Relaxed surfaces of ZnBe4Se5 (R3m)

Miller indices refer to the conventional cell with roughly a = 3.7 Å, c = 45.8 Å. A slab's termination, or an adsorbate's site, needn't be the most stable one. Unless it was free, the lattice is the bulk crystal's, which may come from another functional.

A (11-20) slab (24 Be, 30 Se and 6 Zn atoms), relaxed in r2SCAN:
60
Lattice="6.4444 0 0 2.1481 15.2527 0 0 0 23.2417" pbc="T T F"
Se 4.345 14.185 6.468
Se 6.421 2.468 6.903
Se 6.443 11.278 6.931
Se 4.271 5.383 6.972
Se 2.137 8.337 6.968
Zn 0.271 0.116 7.163
Be 4.533 12.209 7.364
Be 4.507 3.305 7.481
Be 2.376 6.271 7.515
Be 6.683 9.221 7.504
Zn 5.264 15.121 8.517
Se 7.479 14.231 8.719
Se 3.128 2.321 8.842
Be 0.992 3.083 8.792
Be 5.302 6.066 8.83
Be 3.175 9.055 8.809
Se 3.188 11.303 8.841
Be 7.475 12.006 8.771
Se 0.998 5.325 8.897
Se 5.309 8.303 8.904
Se 4.271 14.248 10.58
Se 6.366 2.363 10.681
Be 4.215 3.066 10.721
Se 4.228 5.322 10.694
Be 2.088 6.071 10.735
Se 2.109 8.324 10.693
Be 6.409 9.065 10.736
Se 6.424 11.311 10.69
Be 4.265 12.027 10.705
Zn 8.501 15.175 10.7
Be 0.993 3.066 12.521
Se 1.006 5.322 12.548
Be 5.31 6.071 12.506
Se 5.331 8.324 12.549
Be 3.187 9.065 12.506
Be 7.488 12.027 12.537
Zn 5.279 15.175 12.542
Se 3.144 2.363 12.561
Se 3.201 11.311 12.552
Se 7.493 14.248 12.662
Se 4.22 5.325 14.345
Se 2.087 8.303 14.338
Se 6.35 2.321 14.4
Be 4.215 3.083 14.45
Be 2.08 6.066 14.411
Be 6.397 9.055 14.433
Se 6.41 11.303 14.401
Be 4.253 12.006 14.47
Se 4.256 14.231 14.523
Zn 8.487 15.121 14.724
Be 5.599 6.271 15.726
Be 3.461 9.221 15.738
Be 1.285 3.305 15.761
Be 7.755 12.209 15.878
Zn 3.493 0.116 16.079
Se 3.199 2.468 16.339
Se 1.048 5.383 16.27
Se 5.359 8.337 16.273
Se 3.221 11.278 16.311
Se 7.567 14.185 16.773

A (0 1 -1 20) slab (24 Be, 30 Se and 6 Zn atoms), relaxed in r2SCAN with the first 20 atoms held:
60
Lattice="3.7207 0 0 0 26.3456 0 0 0 23.5825" pbc="T T F"
Se 0 11.821 10.701
Be 1.86 2.694 10.834
Se 0 6.614 10.789
Be 1.86 7.908 10.756
Se 0 1.397 10.863
Zn 1.86 13.28 10.901
Se 0 22.527 10.938
Be 1.86 23.824 10.909
Se 0 17.313 11.016
Be 1.86 18.606 10.981
Be 0 5.281 12.622
Se 1.86 9.193 12.566
Be 0 0.067 12.7
Se 1.86 3.987 12.654
Se 1.86 25.116 12.728
Zn 0 10.653 12.767
Be 0 15.979 12.847
Se 1.86 19.9 12.803
Be 0 21.196 12.774
Se 1.86 14.686 12.882
Se 0 17.272 6.648
Se 0 11.813 7.034
Se 0 1.304 7.14
Se 0 6.521 7.07
Se 0 22.44 7.205
Zn 1.86 18.449 7.407
Be 1.86 12.83 7.546
Be 1.86 2.306 7.648
Be 1.86 7.528 7.573
Be 1.86 23.445 7.713
Be 0 10.525 8.842
Se 1.86 14.573 8.82
Zn 0 16.106 8.788
Be 0 5.295 8.934
Se 1.86 9.229 8.921
Be 0 0.085 9.011
Se 1.86 4.004 9.003
Be 0 21.255 9.098
Se 1.86 25.133 9.075
Se 1.86 19.984 9.209
Se 0 1.366 14.472
Se 0 6.483 14.522
Be 1.86 2.631 14.571
Se 0 22.551 14.579
Be 1.86 23.842 14.615
Zn 1.86 7.998 14.683
Se 0 12.125 14.726
Se 0 17.338 14.651
Be 1.86 18.636 14.689
Be 1.86 13.415 14.763
Be 0 26.086 15.913
Be 0 20.897 15.982
Zn 0 4.737 16.092
Be 0 10.425 16.07
Be 0 15.684 16.053
Se 1.86 19.906 16.521
Se 1.86 25.104 16.456
Se 1.86 3.459 16.646
Se 1.86 9.451 16.629
Se 1.86 14.692 16.591

A (11-23) slab (24 Be, 30 Se and 6 Zn atoms), relaxed in r2SCAN with the first 24 atoms held:
60
Lattice="6.4444 0 0 -1.0741 15.3658 0 0 0 24.7258" pbc="T T F"
Se 1.074 13.911 10.247
Zn 5.37 14.911 10.369
Se 0 1.957 10.663
Be 4.296 2.672 10.75
Se 4.296 4.89 11.021
Be 2.148 5.611 11.109
Se 2.148 7.826 11.379
Be 0 8.549 11.467
Se 0 10.764 11.738
Be 4.296 11.482 11.825
Se 4.296 13.685 12.094
Zn 2.148 14.686 12.216
Se 3.222 1.731 12.51
Be 1.074 2.446 12.597
Se 1.074 4.664 12.868
Be 5.37 5.386 12.956
Se 5.37 7.601 13.226
Be 3.222 8.324 13.314
Se 3.222 10.539 13.584
Be 1.074 11.257 13.672
Se 1.074 13.46 13.94
Zn 5.37 14.461 14.063
Se 0 1.506 14.357
Be 4.296 2.221 14.444
Se 0.024 2.379 6.967
Se 4.324 5.396 7.339
Be 4.698 3.261 7.56
Se 2.192 8.31 7.691
Be 2.433 6.178 7.972
Se 0.065 11.228 8.037
Se 4.517 14.171 8.116
Be 0.303 9.115 8.322
Be 4.614 12.099 8.617
Se 3.214 2.163 8.839
Be 1.007 2.843 8.759
Zn 2.519 15.168 8.767
Se 1.064 5.081 9.244
Be 5.377 5.821 9.223
Se 5.357 8.035 9.593
Be 3.224 8.779 9.591
Se 3.229 11.003 9.929
Be 1.079 11.712 9.94
Se 4.268 4.429 14.688
Be 2.118 5.145 14.798
Se 2.127 7.373 15.035
Be -0.016 8.089 15.17
Se 0.018 10.357 15.454
Be 4.255 11.009 15.506
Be 1.365 2.289 15.848
Se 4.141 13.26 15.825
Zn 1.912 14.337 16.065
Be 5.657 5.184 16.156
Se 3.24 1.34 16.294
Be 3.536 8.072 16.504
Se 1.11 4.273 16.605
Se 5.428 7.17 16.948
Be 1.459 11.012 16.98
Se 3.343 10.062 17.317
Zn -0.746 13.105 17.429
Se 1.353 12.878 18.142
